Relaxed point defects in Sm5InPt2 (I4/mcm)

Each is one defect in a periodic cell, named by the atoms that it adds and removes. Nearby atoms may have rearranged, and its site needn't be the most stable one. Unless it was free, the lattice is the bulk crystal's, which may come from another functional.

One interstitial H atom (HIn2Pt4Sm10), relaxed in r2SCAN with the lattice free:
17
Lattice="-7.9714 0 0 0 -7.9714 0 11.9571 11.9571 6.8865" pbc="T T T"
Pt -2.897 -6.884 0.057
Pt -6.883 -5.072 0.09
Sm -3.984 -3.985 0.074
Pt -1.086 -2.898 0.09
Pt -5.071 -1.087 0.057
Sm 0.001 0 0.074
Sm -2.729 -1.255 1.944
Sm 2.732 1.256 1.944
Sm 1.269 -2.718 1.996
Sm -1.266 2.719 1.996
In 0.001 0 3.517
H 0.001 3.986 3.517
In 3.987 3.986 3.517
Sm 1.269 2.719 5.038
Sm 6.705 5.253 5.038
Sm 5.242 1.256 5.089
Sm 2.732 6.716 5.089
